Relaxed structures from a DFT study of these cases:
- the reaction C4H10O3P* + H2O → BuPO3H2 + OH* at a full inhibitor layer of butylphosphonic acid (bound by BuPO3H2 + OH* → PC4H10O3* + H2O; 5.4 per nm²) on amorphous Al2O3 with 7.2 OH per nm²
- H2O adsorbed on a full inhibitor layer of butylphosphonic acid (bound by BuPO3H2 + OH* → PC4H10O3* + H2O; 5.4 per nm²) on amorphous Al2O3 with 7.2 OH per nm²

They can include metastable forms and reference structures, such as a clean host or a free molecule. Learned potentials proposed many of the starting structures, and made any amorphous part.

A slab (Al36C24H70O74P6), relaxed in r2SCAN+rVV10 with the first 52 atoms held:
210
Lattice="10.3634 0 0 -0.0736 10.699 0 0 0 35" pbc="T T F"
H 0.559 4.656 6
H 9.607 0.713 6.199
H 5.632 10.403 6.731
O 0.467 5.129 6.829
O 9.748 10.666 6.761
H 9.216 6.821 7.071
O 5.081 10.394 7.52
H 5.85 3.325 7.611
H 1.074 0.032 7.696
O 8.667 6.339 7.703
O 9.895 2.857 7.856
O 7.309 9.059 7.923
O 7.394 1.112 8.008
O 5.21 2.731 8.013
O 2.407 3.369 8.13
Al 9.449 4.684 8.081
Al 1.776 5.05 8.104
O 2.843 6.349 8.106
Al 8.641 10.293 8.097
O 1.708 0.529 8.281
Al 1.059 2.227 8.485
Al 5.694 1.061 8.626
O 7.882 4.029 8.639
O 9.609 8.793 8.656
Al 8.473 2.212 8.85
Al 5.698 9.097 8.78
Al 8.071 7.672 8.858
O 3.776 9.044 9.201
Al 3.864 3.176 9.336
O 0.419 4.942 9.326
O 9.387 0.712 9.424
Al 3.141 7.388 9.432
O 4.031 1.361 9.509
O 6.329 7.542 9.528
Al 2.936 10.63 9.5
O 5.972 10.427 9.972
Al 6.879 4.149 10.114
O 0.801 2.328 10.245
O 5.134 4.168 10.174
Al 10.305 8.272 10.16
O 1.593 7.613 10.329
O 9.011 7.104 10.36
O 7.605 2.534 10.503
O 2.728 4.054 10.619
Al 0.226 0.58 10.739
O 4.096 6.629 10.674
Al 0.954 4.024 10.781
O 1.936 10.629 10.955
O 7.274 5.504 11.122
Al 5.875 6.843 11.183
O 9.971 9.604 11.252
Al 4.009 4.947 11.604
Al 8.9 5.941 11.691
Al 5.882 10.215 11.694
O 10.035 4.532 11.925
Al 8.224 1.944 12.058
Al 1.987 7.285 12.091
O 6.265 8.462 12.139
O 4.418 0.167 12.347
O 9.883 1.358 12.252
O 7.173 0.546 12.51
O 2.46 5.634 12.584
Al 2.552 10.361 12.64
O 4.616 3.457 12.653
O 5.236 5.909 12.67
O 0.299 7.466 12.67
Al 10.082 9.159 12.912
Al 4.169 1.815 13.115
O 2.774 8.56 13.08
O 7.75 3.245 13.209
O 2.482 1.465 13.297
O 8.582 6.003 13.433
O 0.901 10.282 13.454
Al 0.735 1.337 13.774
Al 6.067 3.553 13.769
Al 9.447 4.378 13.805
Al 6.998 8.433 13.775
O 8.717 8.64 13.862
Al 6.877 0.729 14.283
O 5.543 1.877 14.289
O 10.315 2.824 14.335
Al 2.103 5.378 14.296
Al 4.98 6.096 14.374
Al 9.753 7.02 14.414
O 0.408 5.497 14.57
O 6.192 9.803 14.571
O 3.327 6.628 14.875
O 6.162 7.31 14.859
Al 2.582 8.299 15.003
O 8.345 1.007 15.089
O 2.81 3.975 15.073
O 5.728 4.664 15.092
O 0.781 8.133 15.112
O 3.484 9.982 15.206
O 8.56 4.139 15.503
Al 9.082 2.474 15.588
H 2.835 10.63 15.563
O 1.08 0.753 15.656
H 6.565 6.953 15.714
O 8.907 7.138 16.042
H 0.47 8.438 15.976
Al 5.13 9.84 15.963
H 8.891 10.428 16.164
H 8.914 4.588 16.324
P 3.013 3.751 16.584
O 6.026 0.459 16.704
O 3.064 2.208 16.767
P 0.276 0.716 16.942
O 2.573 8.284 16.907
O 9.543 10.2 16.882
O 6.678 2.803 16.976
Al 6.039 4.502 17.025
O 6.865 6.124 17.007
O 9.857 2.031 17.122
H 0.729 4.235 17.077
O 4.284 4.325 17.163
O 5.015 8.634 17.193
H 1.823 5.587 17.335
P 8.36 6.497 17.32
H 3.782 1.98 17.485
C 1.693 4.51 17.495
P 6.173 1.572 17.757
O 9.107 5.263 17.75
P 3.733 8.079 17.903
H 2.089 1.052 18.345
O 3.928 6.658 18.311
H 7.785 8.58 18.339
H 1.521 10.072 18.25
C 1.228 0.388 18.391
O 4.809 1.736 18.424
H 8.147 0.538 18.515
H 9.467 8.129 18.523
C 8.443 7.746 18.602
O 6.266 4.464 18.942
C 7.362 1.119 19.001
C 1.78 4.188 18.992
H 8.936 4.165 19.149
H 3.571 10.134 19.087
H 1.201 3.276 19.177
H 7.831 2.056 19.317
H 2.809 3.957 19.279
C 3.423 9.088 19.365
H 4.273 6.097 19.495
H 0.279 5.605 19.619
H 2.357 8.965 19.576
C 0.494 0.569 19.726
H 10.155 1.404 19.654
H 4.737 2.539 19.683
H 1.922 6.199 19.675
C 1.299 5.326 19.889
H 10.184 10.378 19.94
O 9.003 3.631 19.968
C 8.187 7.223 20.017
H 6.724 9.999 20.046
H 8.474 6.17 20.085
C 6.774 0.382 20.211
H 9.936 3.664 20.187
H 7.114 7.264 20.233
H 5.722 0.647 20.335
P 5.55 4.46 20.277
O 4.551 5.629 20.411
H 5.071 8.114 20.426
O 4.78 3.114 20.516
H 2.047 1.741 20.644
C 4.207 8.747 20.646
H 10.033 7.966 20.808
H 2.197 0.03 20.947
C 1.468 0.84 20.875
H 8.684 9.067 21.013
C 8.967 8.011 21.066
H 4.606 9.67 21.068
H 2.912 7.159 21.299
H 8.553 0.453 21.426
C 1.401 4.978 21.37
C 7.501 0.735 21.503
H 7.522 4.03 21.506
H 7.494 1.823 21.619
H 0.793 4.107 21.638
H 2.434 4.744 21.637
C 6.61 4.594 21.706
C 3.35 8.069 21.709
H 6.901 5.642 21.789
H 1.066 5.806 21.998
H 2.515 8.732 21.97
C 0.77 1.009 22.217
H 0.023 1.806 22.179
H 0.254 0.091 22.513
C 8.77 7.497 22.484
H 9.075 6.451 22.567
H 6.783 9.691 22.625
C 6.872 0.08 22.723
H 4.99 7.08 22.701
H 7.722 7.56 22.788
H 5.837 0.412 22.852
H 5.682 3.071 22.919
H 1.487 1.258 23.002
C 5.925 4.134 22.996
C 4.15 7.73 22.957
H 4.972 4.659 23.127
H 9.355 8.076 23.203
H 4.551 8.631 23.428
H 7.417 0.325 23.637
H 3.539 7.208 23.696
H 7.767 3.863 24.067
C 6.807 4.371 24.216
H 7.037 5.439 24.295
H 5.942 2.815 25.452
C 6.155 3.885 25.503
H 5.209 4.401 25.678
H 6.795 4.058 26.369

A slab (Al36C24H70O74P6), relaxed in r2SCAN+rVV10 with the first 52 atoms held:
210
Lattice="10.3634 0 0 -0.0736 10.699 0 0 0 35" pbc="T T F"
H 0.559 4.656 6
H 9.607 0.713 6.199
H 5.632 10.403 6.731
O 0.467 5.129 6.829
O 9.748 10.666 6.761
H 9.216 6.821 7.071
O 5.081 10.394 7.52
H 5.85 3.325 7.611
H 1.074 0.032 7.696
O 8.667 6.339 7.703
O 9.895 2.857 7.856
O 7.309 9.059 7.923
O 7.394 1.112 8.008
O 5.21 2.731 8.013
O 2.407 3.369 8.13
Al 9.449 4.684 8.081
Al 1.776 5.05 8.104
O 2.843 6.349 8.106
Al 8.641 10.293 8.097
O 1.708 0.529 8.281
Al 1.059 2.227 8.485
Al 5.694 1.061 8.626
O 7.882 4.029 8.639
O 9.609 8.793 8.656
Al 8.473 2.212 8.85
Al 5.698 9.097 8.78
Al 8.071 7.672 8.858
O 3.776 9.044 9.201
Al 3.864 3.176 9.336
O 0.419 4.942 9.326
O 9.387 0.712 9.424
Al 3.141 7.388 9.432
O 4.031 1.361 9.509
O 6.329 7.542 9.528
Al 2.936 10.63 9.5
O 5.972 10.427 9.972
Al 6.879 4.149 10.114
O 0.801 2.328 10.245
O 5.134 4.168 10.174
Al 10.305 8.272 10.16
O 1.593 7.613 10.329
O 9.011 7.104 10.36
O 7.605 2.534 10.503
O 2.728 4.054 10.619
Al 0.226 0.58 10.739
O 4.096 6.629 10.674
Al 0.954 4.024 10.781
O 1.936 10.629 10.955
O 7.274 5.504 11.122
Al 5.875 6.843 11.183
O 9.971 9.604 11.252
Al 4.009 4.947 11.604
Al 8.903 5.945 11.701
Al 5.884 10.217 11.692
O 10.036 4.531 11.932
Al 8.231 1.948 12.053
Al 1.981 7.265 12.091
O 6.257 8.468 12.14
O 4.419 0.165 12.345
O 9.887 1.361 12.254
O 7.181 0.548 12.504
O 4.611 3.454 12.644
O 2.457 5.617 12.603
Al 2.554 10.355 12.64
O 5.235 5.901 12.664
O 0.29 7.453 12.661
Al 10.089 9.153 12.908
Al 4.169 1.813 13.108
O 2.768 8.548 13.067
O 7.752 3.243 13.211
O 2.481 1.469 13.287
O 8.582 5.997 13.448
O 0.902 10.282 13.454
Al 6.063 3.554 13.749
Al 0.743 1.338 13.77
Al 9.446 4.372 13.82
Al 6.993 8.451 13.774
O 8.712 8.647 13.84
Al 6.887 0.745 14.271
O 5.546 1.88 14.277
O 10.315 2.812 14.349
Al 2.101 5.356 14.324
Al 4.975 6.096 14.366
Al 9.744 7.027 14.424
O 0.401 5.498 14.591
O 6.199 9.825 14.581
O 6.167 7.304 14.828
O 3.323 6.619 14.877
Al 2.577 8.298 14.983
O 8.329 1.014 15.123
O 2.785 3.945 15.125
O 5.712 4.65 15.077
O 0.778 8.138 15.096
O 3.459 9.998 15.16
O 8.572 4.131 15.528
H 2.797 10.632 15.528
Al 9.097 2.467 15.619
O 1.128 0.741 15.669
H 6.583 6.932 15.672
H 0.459 8.466 15.95
Al 5.095 9.889 15.933
O 8.887 7.262 16.048
H 8.919 10.415 16.128
H 8.947 4.617 16.323
P 3.03 3.699 16.627
O 5.883 0.527 16.729
O 3.129 2.15 16.806
O 9.573 10.165 16.836
P 0.308 0.677 16.944
O 6.906 6.079 16.913
O 2.575 8.321 16.882
Al 6.05 4.492 16.991
O 9.892 1.993 17.13
O 6.706 2.805 17.054
O 5.031 8.627 17.108
H 0.756 4.144 17.16
O 4.307 4.285 17.176
P 8.357 6.55 17.297
H 1.843 5.478 17.509
H 3.794 1.966 17.567
C 1.72 4.392 17.595
O 9.213 5.378 17.684
P 6.168 1.574 17.821
P 3.762 8.075 17.83
O 3.951 6.632 18.168
H 8.324 8.722 18.299
H 1.42 9.961 18.339
H 7.896 0.123 18.41
C 1.2 0.309 18.429
H 2.108 0.911 18.42
O 4.867 1.792 18.585
C 8.165 7.708 18.673
C 7.439 0.967 18.93
O 6.294 4.562 18.93
H 8.209 1.741 18.971
H 9.338 4.208 19.023
H 7.119 7.632 18.989
C 1.821 3.952 19.065
H 3.522 10.072 19.148
H 1.194 3.07 19.206
H 2.845 3.653 19.309
H 4.155 6.046 19.303
C 3.539 8.999 19.355
H 8.033 3.76 19.537
H 10.144 7.518 19.517
C 0.411 0.566 19.719
H 10.344 1.571 19.704
O 8.974 3.65 19.734
H 2.542 8.719 19.713
H 0.387 5.348 19.829
C 9.104 7.38 19.834
H 9.858 10.57 19.773
H 4.925 2.572 19.888
H 2.041 5.9 19.932
C 1.398 5.026 20.057
H 9.005 6.317 20.071
H 5.55 9.053 20.123
P 5.559 4.595 20.26
O 4.349 5.535 20.255
C 6.998 0.575 20.357
C 4.572 8.68 20.435
H 5.911 0.612 20.456
H 4.666 7.602 20.548
H 7.207 10.236 20.537
O 5.072 3.172 20.693
H 2.183 1.056 20.822
C 1.313 0.397 20.938
H 9.016 9.242 20.926
H 1.631 10.078 20.949
C 8.848 8.177 21.104
H 8.71 1.47 21.293
H 7.293 2.472 21.31
C 7.631 1.445 21.437
H 6.795 6.208 21.412
H 7.792 8.085 21.383
C 1.469 4.517 21.488
H 7.61 4.652 21.475
H 0.717 3.741 21.645
C 6.636 5.137 21.58
H 2.455 4.095 21.702
C 4.203 9.258 21.798
H 4.215 10.354 21.766
H 0.422 7.826 22.009
H 3.174 8.971 22.038
H 1.282 5.314 22.21
C 0.644 0.674 22.276
H 0.283 1.701 22.341
C 9.727 7.708 22.255
H 10.156 0.01 22.442
H 9.557 6.65 22.467
H 6.168 8.978 22.677
C 7.299 0.982 22.845
C 5.125 8.745 22.895
H 6.218 0.96 23.009
C 6.049 4.898 22.971
H 5.052 5.349 23.038
H 5.037 7.66 22.986
H 7.61 10.675 23.036
H 1.35 0.517 23.094
H 5.908 3.823 23.124
H 9.531 8.272 23.17
H 7.738 1.647 23.592
H 7.116 6.526 23.886
H 4.886 9.185 23.866
H 7.927 4.978 24.009
C 6.944 5.459 24.069
C 6.349 5.261 25.456
H 5.385 5.768 25.541
H 6.184 4.201 25.663
H 7.004 5.656 26.235

A slab (Al36C24H68O73P6), relaxed in r2SCAN+rVV10 with the first 52 atoms held:
207
Lattice="10.3634 0 0 -0.0736 10.699 0 0 0 35" pbc="T T F"
H 0.559 4.656 6
H 9.607 0.713 6.199
H 5.632 10.403 6.731
O 0.467 5.129 6.829
O 9.748 10.666 6.761
H 9.216 6.821 7.071
O 5.081 10.394 7.52
H 5.85 3.325 7.611
H 1.074 0.032 7.696
O 8.667 6.339 7.703
O 9.895 2.857 7.856
O 7.309 9.059 7.923
O 7.394 1.112 8.008
O 5.21 2.731 8.013
O 2.407 3.369 8.13
Al 9.449 4.684 8.081
Al 1.776 5.05 8.104
O 2.843 6.349 8.106
Al 8.641 10.293 8.097
O 1.708 0.529 8.281
Al 1.059 2.227 8.485
Al 5.694 1.061 8.626
O 7.882 4.029 8.639
O 9.609 8.793 8.656
Al 8.473 2.212 8.85
Al 5.698 9.097 8.78
Al 8.071 7.672 8.858
O 3.776 9.044 9.201
Al 3.864 3.176 9.336
O 0.419 4.942 9.326
O 9.387 0.712 9.424
Al 3.141 7.388 9.432
O 4.031 1.361 9.509
O 6.329 7.542 9.528
Al 2.936 10.63 9.5
O 5.972 10.427 9.972
Al 6.879 4.149 10.114
O 0.801 2.328 10.245
O 5.134 4.168 10.174
Al 10.305 8.272 10.16
O 1.593 7.613 10.329
O 9.011 7.104 10.36
O 7.605 2.534 10.503
O 2.728 4.054 10.619
Al 0.226 0.58 10.739
O 4.096 6.629 10.674
Al 0.954 4.024 10.781
O 1.936 10.629 10.955
O 7.274 5.504 11.122
Al 5.875 6.843 11.183
O 9.971 9.604 11.252
Al 4.009 4.947 11.604
Al 8.902 5.946 11.706
Al 5.876 10.214 11.694
O 10.037 4.531 11.932
Al 8.224 1.941 12.056
Al 1.974 7.274 12.089
O 9.883 1.361 12.249
O 6.245 8.471 12.162
O 4.413 0.16 12.35
O 7.172 0.538 12.512
O 4.622 3.438 12.637
O 2.458 5.624 12.579
Al 2.544 10.358 12.636
O 5.238 5.902 12.66
O 0.282 7.459 12.66
Al 10.065 9.155 12.913
Al 4.166 1.805 13.119
O 2.769 8.554 13.071
O 7.751 3.229 13.221
O 2.477 1.458 13.293
O 0.892 10.279 13.445
O 8.589 5.99 13.457
Al 6.064 3.539 13.749
Al 0.729 1.332 13.765
Al 9.465 4.375 13.824
Al 6.963 8.465 13.813
O 8.692 8.639 13.857
Al 6.899 0.737 14.284
O 5.543 1.864 14.298
O 10.325 2.815 14.349
Al 2.123 5.344 14.293
Al 4.984 6.107 14.358
Al 9.757 7.021 14.425
O 0.43 5.497 14.572
O 6.171 9.837 14.638
O 3.327 6.611 14.855
O 6.128 7.334 14.883
O 2.864 3.924 15.032
Al 2.587 8.286 14.968
O 8.379 0.988 15.078
O 5.721 4.66 15.054
O 0.787 8.152 15.081
O 3.461 9.982 15.231
O 8.607 4.139 15.532
H 2.779 10.624 15.544
Al 9.083 2.459 15.606
O 1.112 0.744 15.65
H 6.579 6.893 15.712
H 0.476 8.42 15.957
Al 5.104 9.975 16.032
O 8.973 7.227 16.082
H 8.934 10.352 16.212
H 8.961 4.594 16.36
P 3.072 3.662 16.54
O 3.232 2.117 16.707
O 6.142 0.466 16.836
H 0.781 3.955 16.762
O 6.932 6.092 16.843
P 0.321 0.686 16.942
O 6.723 2.805 16.895
Al 6.071 4.494 16.931
O 2.544 8.177 16.881
O 9.606 10.153 16.914
O 9.875 1.98 17.13
O 4.302 4.282 17.149
H 1.66 5.385 17.21
P 8.384 6.508 17.304
C 1.626 4.298 17.353
O 4.852 8.959 17.408
H 3.91 1.966 17.484
O 9.175 5.318 17.75
P 6.263 1.65 17.816
P 3.691 8.054 17.878
O 4.239 6.638 17.969
H 2.243 0.954 18.221
H 1.557 10.015 18.225
H 7.875 8.647 18.26
C 1.342 0.359 18.352
O 4.927 1.841 18.52
H 8.195 0.563 18.685
C 8.106 7.655 18.66
C 1.434 3.965 18.836
O 6.382 4.469 18.781
H 8.146 2.278 19.035
H 0.387 3.684 18.974
H 4.597 6.38 18.984
C 7.546 1.363 19.051
H 2.044 3.102 19.124
H 7.194 7.288 19.144
H 10.099 8.245 19.264
H 1.205 6.004 19.392
C 3.191 8.462 19.555
H 2.321 9.111 19.568
C 0.718 0.638 19.723
H 0.103 1.538 19.665
C 1.764 5.132 19.749
H 2.824 5.366 19.661
C 9.241 7.7 19.678
H 4.751 2.901 19.763
H 9.591 6.68 19.864
H 2.859 7.504 19.965
H -0.027 10.518 19.995
P 5.745 4.766 20.123
O 5.023 6.095 20.185
H 5.267 8.591 20.175
H 4.39 10.11 20.263
C 4.302 9.032 20.44
C 7.067 1.082 20.48
H 2.475 1.621 20.472
O 4.738 3.596 20.481
H 6.674 0.064 20.555
H 6.237 1.743 20.736
C 1.784 0.838 20.802
H 8.415 9.334 20.804
H 7.848 5.372 20.948
H 2.316 10.635 20.895
C 8.801 8.327 20.993
C 1.435 4.857 21.206
H 8.689 2.24 21.275
H 0.371 4.629 21.337
H 8.959 0.529 21.363
C 7.027 4.783 21.373
H 7.951 7.755 21.386
C 8.189 1.29 21.495
H 7.403 3.765 21.492
H 2.015 4.009 21.578
H 0.414 8.93 21.656
H 1.675 5.717 21.837
C 4.02 8.737 21.91
H 4.025 7.65 22.038
C 9.915 8.369 22.028
H 0.613 2.106 22.118
C 1.226 1.205 22.17
H 3.011 9.076 22.171
H 10.265 7.361 22.261
H 0.608 0.404 22.581
H 6.196 6.373 22.557
H 6.047 9.059 22.595
C 6.59 5.364 22.715
H 5.005 10.474 22.748
C 5.032 9.385 22.839
C 7.721 1.28 22.942
H 2.039 1.395 22.874
H 9.588 8.836 22.959
H 6.92 2.007 23.106
H 5.762 4.773 23.125
H 7.336 0.301 23.228
H 8.579 5.947 23.265
H 8.541 1.526 23.62
C 7.737 5.412 23.717
H 8.092 4.393 23.91
H 4.843 9.131 23.884
H 7.026 7.117 24.846
C 7.342 6.086 25.023
H 6.51 5.562 25.499
H 8.172 6.108 25.731

A slab (Al36C24H68O73P6), relaxed in r2SCAN+rVV10 with the first 52 atoms held:
207
Lattice="10.3634 0 0 -0.0736 10.699 0 0 0 35" pbc="T T F"
H 0.559 4.656 6
H 9.607 0.713 6.199
H 5.632 10.403 6.731
O 0.467 5.129 6.829
O 9.748 10.666 6.761
H 9.216 6.821 7.071
O 5.081 10.394 7.52
H 5.85 3.325 7.611
H 1.074 0.032 7.696
O 8.667 6.339 7.703
O 9.895 2.857 7.856
O 7.309 9.059 7.923
O 7.394 1.112 8.008
O 5.21 2.731 8.013
O 2.407 3.369 8.13
Al 9.449 4.684 8.081
Al 1.776 5.05 8.104
O 2.843 6.349 8.106
Al 8.641 10.293 8.097
O 1.708 0.529 8.281
Al 1.059 2.227 8.485
Al 5.694 1.061 8.626
O 7.882 4.029 8.639
O 9.609 8.793 8.656
Al 8.473 2.212 8.85
Al 5.698 9.097 8.78
Al 8.071 7.672 8.858
O 3.776 9.044 9.201
Al 3.864 3.176 9.336
O 0.419 4.942 9.326
O 9.387 0.712 9.424
Al 3.141 7.388 9.432
O 4.031 1.361 9.509
O 6.329 7.542 9.528
Al 2.936 10.63 9.5
O 5.972 10.427 9.972
Al 6.879 4.149 10.114
O 0.801 2.328 10.245
O 5.134 4.168 10.174
Al 10.305 8.272 10.16
O 1.593 7.613 10.329
O 9.011 7.104 10.36
O 7.605 2.534 10.503
O 2.728 4.054 10.619
Al 0.226 0.58 10.739
O 4.096 6.629 10.674
Al 0.954 4.024 10.781
O 1.936 10.629 10.955
O 7.274 5.504 11.122
Al 5.875 6.843 11.183
O 9.971 9.604 11.252
Al 4.009 4.947 11.604
Al 8.9 5.938 11.69
Al 5.878 10.211 11.693
O 10.035 4.53 11.926
Al 8.227 1.94 12.054
Al 1.991 7.29 12.095
O 6.258 8.464 12.148
O 9.884 1.355 12.254
O 4.417 0.161 12.352
O 7.174 0.538 12.507
O 2.46 5.636 12.585
Al 2.548 10.359 12.642
O 4.618 3.444 12.65
O 5.234 5.903 12.663
O 0.304 7.471 12.673
Al 10.083 9.163 12.911
Al 4.17 1.806 13.125
O 2.776 8.564 13.091
O 7.748 3.235 13.206
O 2.483 1.459 13.309
O 8.582 6.004 13.43
O 0.9 10.284 13.461
Al 0.735 1.337 13.786
Al 6.068 3.538 13.76
Al 9.443 4.38 13.814
Al 6.998 8.435 13.784
O 8.715 8.646 13.847
Al 6.886 0.724 14.275
O 5.545 1.862 14.3
O 10.308 2.823 14.341
Al 2.099 5.38 14.297
Al 4.979 6.093 14.365
Al 9.753 7.026 14.407
O 0.404 5.499 14.571
O 6.214 9.804 14.614
O 3.33 6.624 14.876
O 6.155 7.308 14.853
Al 2.59 8.292 15.027
O 8.338 1.007 15.106
O 2.812 3.979 15.068
O 5.733 4.657 15.07
O 0.789 8.133 15.12
O 3.517 9.955 15.26
O 8.549 4.14 15.508
Al 9.072 2.478 15.594
H 2.88 10.621 15.597
O 1.071 0.762 15.67
H 6.555 6.941 15.714
O 8.885 7.178 16.011
H 0.478 8.408 15.994
Al 5.167 9.792 16.018
H 8.884 10.43 16.209
H 8.906 4.593 16.342
P 3.026 3.769 16.581
O 3.1 2.224 16.757
O 6.049 0.367 16.858
O 6.636 2.759 16.917
O 2.564 8.237 16.936
O 9.541 10.219 16.926
P 0.273 0.737 16.958
Al 6.06 4.489 16.971
O 6.862 6.127 16.971
O 9.846 2.048 17.134
H 0.732 4.212 17.068
O 4.294 4.37 17.145
O 5.012 8.528 17.196
H 1.801 5.58 17.347
P 8.363 6.503 17.285
H 3.791 2.005 17.496
C 1.69 4.499 17.493
O 9.121 5.278 17.696
P 6.167 1.582 17.792
P 3.718 8.052 17.941
H 2.101 1.093 18.339
H 7.75 8.57 18.326
H 1.532 10.113 18.262
C 1.241 0.43 18.401
O 4.81 1.769 18.466
O 3.849 6.655 18.456
H 9.445 8.157 18.486
H 8.216 0.736 18.62
C 8.431 7.75 18.572
O 6.325 4.42 18.865
C 1.772 4.164 18.985
H 3.653 10.175 19.031
C 7.375 1.263 19.073
H 1.315 3.184 19.149
H 2.817 4.085 19.295
C 3.452 9.148 19.347
H 7.747 2.25 19.366
H 0.032 5.237 19.626
H 4.405 6.185 19.57
H 2.382 9.081 19.555
C 0.529 0.611 19.747
H 10.221 1.475 19.696
H 4.724 2.628 19.688
H 1.517 6.175 19.659
C 1.091 5.189 19.883
H 10.19 10.438 19.948
H 8.555 6.171 20.022
C 8.208 7.206 19.982
H 6.673 10.13 20.034
P 5.684 4.487 20.231
H 7.136 7.186 20.204
C 6.808 0.499 20.273
H 5.784 0.825 20.47
O 4.767 3.243 20.495
O 4.863 5.765 20.461
H 5.117 8.258 20.456
H 2.09 1.743 20.699
C 4.197 8.816 20.651
H 10.019 8.019 20.782
H 2.247 0.018 20.918
C 1.517 0.829 20.894
C 8.95 8.024 21.032
H 8.625 9.066 20.965
H 4.504 9.752 21.124
H 7.733 3.812 21.205
H 2.971 7.122 21.172
H 8.641 0.345 21.401
C 1.285 4.86 21.357
C 7.62 0.701 21.546
C 6.9 4.437 21.547
H 0.797 3.915 21.615
H 2.347 4.76 21.6
C 3.331 8.039 21.639
H 7.706 1.774 21.742
H 7.298 5.444 21.662
H 2.442 8.64 21.875
H 0.866 5.636 22.002
C 0.842 0.926 22.254
H 0.097 1.726 22.275
C 8.764 7.519 22.455
H 0.257 10.692 22.509
H 9.155 6.505 22.565
H 6.797 9.642 22.572
C 6.992 0.014 22.749
H 4.962 7.103 22.695
H 7.708 7.5 22.737
H 5.93 2.933 22.753
C 6.351 3.934 22.882
C 4.079 7.705 22.921
H 5.999 0.424 22.956
H 1.572 1.132 23.039
H 5.52 4.574 23.2
H 9.285 8.154 23.175
H 4.408 8.613 23.434
H 7.601 0.139 23.646
H 8.266 3.298 23.62
H 3.453 7.137 23.612
C 7.422 3.907 23.966
H 7.817 4.918 24.113
H 6.522 2.337 25.157
C 6.895 3.356 25.283
H 6.069 3.965 25.658
H 7.67 3.337 26.051
